Relaxed structures from a DFT study of O on As's site at the Ga core of the 30° Shockley partial in GaAs (F-43m)

They can include metastable forms and reference structures, such as a clean host or a free molecule. Learned potentials proposed many of the starting structures, and made any amorphous part.

The defect in the dipole's cell (As287Ga288O, net moment 1 μB), relaxed in r2SCAN:
576
Lattice="21.4436 -19.6645 0.9696 20.3312 19.6645 -0.8532 0 0 16.0337" pbc="T T T"
As 12.492 9.416 -0.352
Ga 28.73 10.225 -0.289
As 17.196 6.133 -0.185
As 24.151 6.129 -0.159
Ga 19.514 6.943 -0.154
Ga 26.457 6.938 -0.208
As 19.49 9.396 -0.163
As 26.432 9.387 -0.211
Ga 14.829 10.217 -0.229
Ga 21.806 10.209 -0.159
As 14.853 12.679 -0.196
Ga 17.259 3.681 -0.123
As 21.809 12.662 -0.12
Ga 17.186 13.487 -0.126
Ga 24.121 13.478 -0.148
As 24.141 15.931 -0.07
Ga 15.216 0.41 0.043
Ga 22.044 0.405 0.047
As 17.245 15.943 -0.037
Ga 19.576 16.776 -0.013
As 12.97 -0.46 0.113
Ga 12.993 -2.921 0.279
Ga 26.891 -2.87 0.251
As 29.296 -6.916 0.413
Ga 10.739 -6.307 0.468
Ga 31.595 -5.991 0.548
As 10.762 -3.899 0.473
As 31.605 -3.46 0.491
As 8.399 -7.009 0.598
Ga 6.108 -2.902 0.73
Ga 34.011 -2.804 0.876
As 6.139 -0.43 0.89
Ga 3.899 0.439 0.979
As 41.188 -0.425 1.11
Ga 38.904 0.411 1.168
As 4.219 2.884 1.212
As 34.03 -0.374 1.29
Ga 6.586 3.681 1.283
As 6.638 6.144 1.378
Ga 34.419 3.673 1.498
As 34.497 6.133 1.532
As 32.112 2.821 1.644
Ga 8.983 6.932 1.559
Ga 11.325 10.265 1.623
As 11.428 2.808 1.678
As 13.688 6.134 1.722
Ga 29.915 6.995 1.667
As 29.897 9.43 1.691
As 9.586 -0.626 1.774
Ga 13.743 3.673 1.794
As 27.631 6.122 1.785
Ga 16.016 6.947 1.805
Ga 22.991 6.941 1.849
As 16.001 9.404 1.788
As 22.965 9.392 1.841
Ga 18.326 10.215 1.84
Ga 25.276 10.203 1.803
As 25.27 12.653 1.838
As 18.437 2.858 1.905
As 25.374 2.863 1.901
Ga 20.744 3.676 1.914
Ga 27.668 3.665 1.858
As 20.681 6.127 1.858
As 18.34 12.67 1.879
Ga 20.662 13.488 1.896
Ga 11.776 0.389 2.049
Ga 25.534 0.423 2.031
As 20.708 15.943 1.981
Ga 23.025 16.774 1.963
As 16.305 -0.417 2.093
As 23.242 -0.421 2.051
Ga 18.594 0.409 2.059
As 18.723 -16.79 2.21
Ga 21.039 -15.954 2.18
As 21.05 -3.687 2.193
Ga 16.418 -2.871 2.21
Ga 23.361 -2.873 2.2
As 21.108 -13.497 2.254
Ga 16.476 -12.699 2.31
Ga 23.432 -12.675 2.268
As 16.494 -10.242 2.334
As 23.463 -10.213 2.295
Ga 18.806 -9.417 2.292
Ga 25.791 -9.39 2.342
As 18.791 -6.961 2.275
As 25.799 -6.92 2.317
Ga 14.166 -6.164 2.344
Ga 21.103 -6.143 2.261
As 14.13 -3.712 2.294
As 28.104 -3.595 2.311
Ga 28.135 -6.085 2.393
Ga 9.568 -3.015 2.409
Ga 30.382 -2.578 2.449
As 30.45 -10.252 2.49
Ga 11.886 -9.452 2.459
As 11.876 -7.016 2.484
As 32.79 -6.915 2.549
O 30.208 -0.64 2.5
Ga 31.94 0.436 2.535
Ga 7.244 -6.198 2.62
As 7.258 -3.756 2.679
Ga 35.137 -6.147 2.769
Ga 7.498 0.402 2.78
As 35.186 -3.691 2.861
Ga 37.539 -2.888 2.945
As 2.809 -0.425 2.978
Ga 0.53 0.42 3.036
As 37.73 -0.429 3.143
Ga 35.439 0.379 3.225
As 7.802 2.823 3.274
As 35.599 2.855 3.452
Ga 10.179 3.59 3.611
Ga 31.08 3.811 3.63
As 10.164 6.078 3.592
Ga 33.379 6.977 3.552
As 31.055 6.228 3.661
Ga 12.491 6.937 3.7
As 12.493 9.416 3.654
Ga 28.741 10.226 3.715
As 28.89 2.72 3.765
As 14.934 2.856 3.841
As 17.192 6.13 3.825
As 24.162 6.126 3.848
Ga 26.47 6.941 3.792
As 19.491 9.397 3.845
As 26.439 9.392 3.794
Ga 14.827 10.223 3.781
Ga 21.809 10.214 3.85
As 14.848 12.685 3.815
Ga 29.098 0.183 3.911
As 21.917 2.853 3.928
Ga 17.253 3.675 3.889
Ga 24.212 3.676 3.904
Ga 19.511 6.943 3.855
As 21.82 12.669 3.887
Ga 17.181 13.492 3.886
Ga 24.135 13.489 3.859
As 24.182 15.946 3.932
As 26.728 -0.448 4.012
Ga 22.068 0.403 4.043
As 17.234 15.949 3.979
Ga 19.564 16.778 4
As 12.794 -0.439 4.135
As 19.775 -0.417 4.063
Ga 15.093 0.408 4.063
As 22.18 -16.783 4.176
Ga 17.568 -15.964 4.225
Ga 24.514 -15.954 4.192
As 17.58 -3.691 4.217
As 24.526 -3.7 4.231
Ga 19.88 -2.869 4.186
As 17.633 -13.508 4.297
As 24.585 -13.496 4.273
Ga 19.947 -12.685 4.265
Ga 26.92 -12.687 4.341
As 19.966 -10.229 4.293
Ga 15.348 -9.417 4.348
Ga 22.283 -9.413 4.294
As 15.33 -6.968 4.339
As 22.27 -6.959 4.274
Ga 24.59 -6.152 4.304
Ga 17.632 -6.143 4.279
Ga 12.95 -2.891 4.283
Ga 26.835 -2.888 4.27
As 13.049 -10.252 4.436
As 26.954 -10.22 4.359
As 29.306 -6.922 4.423
As 31.668 -3.56 4.441
Ga 29.288 -9.404 4.467
Ga 10.691 -6.158 4.473
Ga 31.632 -6.055 4.516
As 10.658 -3.697 4.478
As 8.395 -6.994 4.606
Ga 6.171 -2.895 4.732
As 6.379 -0.432 4.832
Ga 34.044 -2.843 4.878
Ga 4.069 0.413 4.938
Ga 32.219 0.628 5
As 41.133 -0.421 5.131
Ga 38.841 0.415 5.195
As 4.247 2.871 5.208
As 34.366 -0.423 5.282
Ga 6.604 3.664 5.278
As 6.648 6.133 5.373
Ga 34.51 3.75 5.481
As 34.533 6.188 5.54
As 32.217 2.985 5.613
Ga 8.989 6.926 5.562
Ga 11.327 10.26 5.633
As 11.4 2.802 5.695
As 13.681 6.125 5.734
Ga 29.909 6.989 5.689
As 29.894 9.428 5.704
Ga 27.702 3.606 5.768
Ga 13.725 3.66 5.81
As 27.639 6.081 5.762
Ga 16.009 6.942 5.813
As 15.999 9.4 5.794
As 22.964 9.39 5.848
Ga 18.325 10.213 5.846
Ga 25.275 10.201 5.808
As 25.267 12.649 5.849
As 25.389 2.843 5.896
As 18.437 2.858 5.912
Ga 20.744 3.673 5.921
As 20.682 6.125 5.864
Ga 22.992 6.939 5.851
As 18.345 12.669 5.883
Ga 20.666 13.491 5.899
As 30.234 -0.41 6.028
Ga 18.591 0.407 6.042
Ga 25.542 0.397 6.012
As 20.721 15.946 5.979
Ga 23.041 16.783 5.958
As 16.3 -0.416 6.064
As 23.238 -0.424 6.054
Ga 11.601 0.375 6.129
As 18.704 -16.788 6.217
Ga 21.027 -15.959 6.189
As 21.042 -3.687 6.207
Ga 16.404 -2.869 6.207
Ga 23.351 -2.874 6.212
As 21.099 -13.503 6.262
Ga 16.504 -12.667 6.317
Ga 23.422 -12.682 6.277
As 16.505 -10.219 6.346
As 23.451 -10.225 6.302
Ga 18.814 -9.405 6.303
As 18.791 -6.952 6.288
As 25.776 -6.954 6.324
Ga 14.159 -6.155 6.342
Ga 21.102 -6.14 6.272
As 14.113 -3.703 6.285
As 28.079 -3.671 6.305
Ga 11.879 -9.441 6.44
Ga 25.778 -9.414 6.352
As 11.865 -7.001 6.443
Ga 28.102 -6.13 6.4
Ga 30.42 -2.833 6.389
As 30.452 -10.257 6.496
As 32.79 -6.924 6.562
Ga 7.238 -6.195 6.635
Ga 9.537 -2.966 6.566
As 7.242 -3.76 6.718
Ga 35.133 -6.147 6.787
As 35.182 -3.687 6.894
As 2.867 -0.416 6.926
Ga 7.408 0.406 6.937
Ga 37.532 -2.878 6.967
As 9.579 -0.601 7.037
Ga 0.577 0.418 6.998
As 37.7 -0.418 7.205
Ga 35.415 0.452 7.338
As 7.766 2.839 7.301
As 35.599 2.905 7.478
Ga 10.154 3.586 7.626
As 10.157 6.076 7.605
Ga 33.376 6.997 7.562
Ga 31.083 3.733 7.658
As 31.073 6.181 7.665
Ga 12.485 6.935 7.71
As 12.492 9.413 7.665
Ga 28.73 10.23 7.718
As 14.939 2.851 7.849
As 28.817 2.874 7.819
As 17.192 6.133 7.832
As 24.159 6.118 7.849
Ga 26.471 6.914 7.776
As 26.438 9.371 7.79
Ga 14.828 10.216 7.789
As 14.856 12.677 7.821
Ga 28.969 0.437 7.945
As 21.92 2.85 7.932
Ga 17.249 3.679 7.894
Ga 24.224 3.667 7.899
Ga 19.511 6.944 7.862
As 19.489 9.398 7.853
Ga 21.806 10.213 7.856
As 21.812 12.668 7.896
Ga 17.189 13.488 7.891
Ga 24.124 13.49 7.866
As 24.157 15.943 7.945
As 26.69 -0.423 8.036
Ga 22.049 0.399 8.043
As 17.253 15.943 7.98
Ga 19.586 16.777 8.004
As 12.902 -0.433 8.116
As 19.745 -0.415 8.071
Ga 15.163 0.4 8.067
As 22.189 -16.785 8.174
Ga 17.58 -15.956 8.245
Ga 24.524 -15.963 8.19
As 17.561 -3.682 8.226
As 24.541 -3.69 8.232
Ga 19.864 -2.867 8.194
As 17.64 -13.5 8.308
As 24.588 -13.505 8.274
Ga 19.952 -12.683 8.276
Ga 26.925 -12.704 8.342
As 19.971 -10.227 8.302
Ga 22.287 -9.412 8.303
As 15.315 -6.955 8.348
As 22.273 -6.957 8.282
Ga 17.62 -6.135 8.288
Ga 24.591 -6.146 8.309
Ga 12.955 -2.889 8.293
Ga 26.859 -2.871 8.263
As 13.033 -10.222 8.442
As 26.952 -10.237 8.365
Ga 15.341 -9.406 8.357
As 29.295 -6.943 8.431
Ga 29.284 -9.418 8.476
Ga 10.73 -6.255 8.487
Ga 31.626 -6.085 8.539
As 10.721 -3.848 8.494
As 31.653 -3.606 8.465
As 8.4 -7.002 8.611
Ga 6.128 -2.873 8.749
Ga 34.01 -2.812 8.893
As 6.208 -0.407 8.919
Ga 3.95 0.422 8.986
As 41.216 -0.424 9.121
Ga 38.931 0.414 9.18
As 4.222 2.876 9.227
As 34.169 -0.368 9.297
Ga 6.587 3.672 9.296
As 6.639 6.136 9.393
Ga 34.494 3.755 9.518
As 34.531 6.193 9.547
Ga 8.983 6.923 9.575
Ga 11.327 10.252 9.648
As 11.415 2.798 9.701
As 32.192 3.002 9.672
As 13.682 6.134 9.744
Ga 29.911 7.007 9.673
As 29.896 9.441 9.702
Ga 13.725 3.67 9.812
Ga 27.671 3.69 9.833
As 27.625 6.14 9.788
Ga 16.011 6.944 9.822
As 15.998 9.403 9.807
Ga 25.275 10.201 9.802
As 25.269 12.65 9.847
As 18.433 2.856 9.919
As 25.381 2.858 9.913
Ga 20.742 3.67 9.923
As 20.681 6.123 9.87
Ga 22.992 6.937 9.854
As 22.965 9.388 9.852
Ga 18.324 10.214 9.857
As 18.34 12.671 9.898
Ga 20.662 13.49 9.912
As 9.513 -0.609 9.952
As 30.054 -0.416 9.979
Ga 25.509 0.408 10.018
As 20.713 15.945 10
Ga 23.033 16.777 9.978
As 16.28 -0.413 10.115
As 23.22 -0.422 10.062
Ga 11.697 0.367 10.095
Ga 18.58 0.407 10.073
As 18.728 -16.788 10.225
Ga 21.043 -15.96 10.195
As 21.045 -3.686 10.207
Ga 16.401 -2.865 10.229
Ga 23.355 -2.873 10.211
As 21.108 -13.504 10.269
Ga 16.504 -12.665 10.327
Ga 23.43 -12.688 10.282
As 16.506 -10.217 10.348
As 23.451 -10.23 10.31
Ga 18.815 -9.404 10.307
As 18.792 -6.952 10.289
As 25.769 -6.961 10.329
Ga 21.103 -6.139 10.276
As 14.107 -3.693 10.307
As 28.052 -3.684 10.312
Ga 25.776 -9.42 10.356
Ga 14.156 -6.145 10.362
Ga 28.093 -6.143 10.405
Ga 30.369 -2.831 10.374
Ga 32.179 0.665 10.364
As 30.449 -10.261 10.508
Ga 11.882 -9.43 10.475
As 11.864 -6.991 10.503
Ga 9.55 -2.961 10.476
As 32.794 -6.936 10.579
Ga 7.24 -6.195 10.634
As 7.254 -3.758 10.703
Ga 35.137 -6.153 10.785
As 35.192 -3.695 10.875
Ga 7.525 0.396 10.909
Ga 37.549 -2.892 10.964
As 2.833 -0.421 10.993
Ga 0.547 0.417 11.056
As 37.788 -0.438 11.168
Ga 35.513 0.368 11.262
As 7.78 2.836 11.307
As 35.617 2.856 11.471
Ga 10.156 3.585 11.623
As 10.161 6.076 11.616
Ga 33.388 6.998 11.57
Ga 31.087 3.867 11.68
As 31.055 6.275 11.681
Ga 12.485 6.94 11.724
As 12.487 9.423 11.688
Ga 28.743 10.228 11.73
As 28.842 2.882 11.828
As 17.19 6.125 11.84
Ga 26.455 6.972 11.786
As 26.433 9.413 11.802
Ga 14.824 10.221 11.8
As 14.844 12.684 11.835
As 14.926 2.85 11.857
As 21.913 2.856 11.941
Ga 17.248 3.67 11.905
Ga 24.207 3.68 11.903
As 24.158 6.131 11.859
Ga 19.511 6.938 11.869
As 19.491 9.393 11.86
Ga 21.809 10.21 11.863
As 21.818 12.665 11.903
Ga 17.178 13.49 11.906
Ga 24.134 13.483 11.873
Ga 28.908 0.409 11.969
As 17.232 15.945 12.002
As 24.176 15.941 11.954
Ga 19.563 16.776 12.019
As 19.774 -0.417 12.077
As 26.636 -0.421 12.065
Ga 15.068 0.402 12.102
Ga 22.065 0.407 12.056
As 22.181 -16.785 12.195
Ga 17.581 -15.963 12.247
Ga 24.515 -15.958 12.206
As 17.581 -3.688 12.229
As 24.534 -3.692 12.24
Ga 19.882 -2.868 12.202
As 12.755 -0.435 12.196
As 17.643 -13.505 12.313
As 24.584 -13.5 12.29
Ga 19.954 -12.684 12.282
As 19.969 -10.227 12.309
Ga 22.286 -9.412 12.31
As 22.27 -6.957 12.29
Ga 17.636 -6.139 12.295
Ga 24.589 -6.148 12.316
Ga 12.941 -2.883 12.313
Ga 26.847 -2.868 12.273
Ga 26.919 -12.69 12.355
As 13.055 -10.235 12.447
As 26.951 -10.225 12.375
Ga 15.356 -9.405 12.364
As 15.333 -6.959 12.35
As 29.299 -6.934 12.436
Ga 29.284 -9.411 12.484
Ga 10.688 -6.152 12.511
Ga 31.626 -6.064 12.542
As 10.65 -3.691 12.529
As 31.655 -3.576 12.454
As 8.393 -6.994 12.621
Ga 6.164 -2.904 12.75
Ga 32.285 0.687 12.838
Ga 34.039 -2.849 12.882
As 6.343 -0.438 12.901
Ga 4.045 0.416 12.987
As 41.14 -0.423 13.154
Ga 38.849 0.413 13.232
As 4.24 2.876 13.232
As 34.372 -0.436 13.288
Ga 6.592 3.685 13.295
As 6.643 6.148 13.398
Ga 34.52 3.756 13.495
As 32.229 2.996 13.63
As 34.541 6.194 13.554
Ga 8.986 6.934 13.58
As 11.381 2.783 13.723
Ga 29.913 7.011 13.714
As 29.898 9.443 13.727
Ga 11.317 10.287 13.665
Ga 13.718 3.645 13.826
Ga 27.633 3.752 13.766
As 13.675 6.114 13.753
As 27.611 6.185 13.789
Ga 16.006 6.935 13.83
As 15.997 9.395 13.812
Ga 25.273 10.199 13.827
As 30.29 -0.36 13.948
As 18.44 2.857 13.928
As 25.368 2.871 13.918
Ga 20.745 3.674 13.936
As 20.682 6.125 13.881
Ga 22.992 6.94 13.866
As 22.962 9.39 13.864
Ga 18.325 10.207 13.863
As 25.263 12.646 13.867
As 18.342 12.663 13.901
Ga 20.664 13.485 13.916
Ga 25.494 0.422 14.044
As 20.713 15.94 13.999
Ga 23.03 16.777 13.976
As 16.32 -0.422 14.075
As 23.213 -0.419 14.095
Ga 18.605 0.408 14.058
As 18.707 -16.789 14.243
Ga 21.029 -15.958 14.21
As 21.052 -3.684 14.222
Ga 16.418 -2.874 14.225
Ga 23.363 -2.872 14.226
As 21.1 -13.502 14.282
Ga 16.511 -12.664 14.331
Ga 23.423 -12.679 14.293
As 23.452 -10.221 14.319
Ga 18.819 -9.403 14.319
As 18.797 -6.951 14.303
As 25.777 -6.946 14.338
Ga 21.108 -6.137 14.289
As 14.129 -3.712 14.295
As 28.077 -3.659 14.309
Ga 11.623 0.372 14.256
As 16.511 -10.216 14.36
Ga 25.779 -9.408 14.367
Ga 14.171 -6.162 14.36
Ga 28.104 -6.125 14.408
Ga 30.398 -2.799 14.385
As 30.449 -10.248 14.518
Ga 11.888 -9.449 14.458
As 11.879 -7.015 14.458
As 32.77 -6.884 14.61
Ga 9.532 -3.013 14.636
Ga 7.236 -6.213 14.651
As 7.23 -3.775 14.739
Ga 35.127 -6.144 14.806
As 35.17 -3.688 14.908
Ga 37.522 -2.876 14.986
As 2.837 -0.419 14.957
Ga 0.556 0.42 15.028
Ga 7.338 0.425 14.991
As 37.666 -0.417 15.233
As 9.515 -0.619 15.263
As 7.755 2.849 15.318
Ga 35.356 0.434 15.365
Ga 28.826 0.648 15.541
As 35.581 2.887 15.499
Ga 10.149 3.597 15.646
As 10.154 6.083 15.624
Ga 33.383 6.989 15.58
Ga 31.115 3.741 15.677
As 31.078 6.185 15.687
Ga 12.485 6.936 15.726
As 28.793 3.013 15.8
As 14.948 2.851 15.864
Ga 24.21 3.682 15.922
As 21.915 2.854 15.955
As 19.75 -0.416 16.094
As 26.726 -0.411 16.075
As 22.186 -16.783 16.197
Ga 24.519 -15.954 16.209
As 17.574 -3.689 16.241
Ga 19.875 -2.868 16.212
Ga 17.568 -15.964 16.268
As 17.633 -13.507 16.326
As 24.587 -13.495 16.294
Ga 19.949 -12.683 16.295
As 19.973 -10.226 16.32
Ga 22.291 -9.405 16.322
As 22.283 -6.947 16.301
Ga 17.629 -6.142 16.306
Ga 24.605 -6.131 16.329
As 24.561 -3.671 16.252
Ga 26.923 -12.688 16.364
As 26.954 -10.219 16.385
Ga 15.346 -9.415 16.374
As 15.325 -6.966 16.364
As 13.04 -10.233 16.46
Ga 29.286 -9.401 16.496
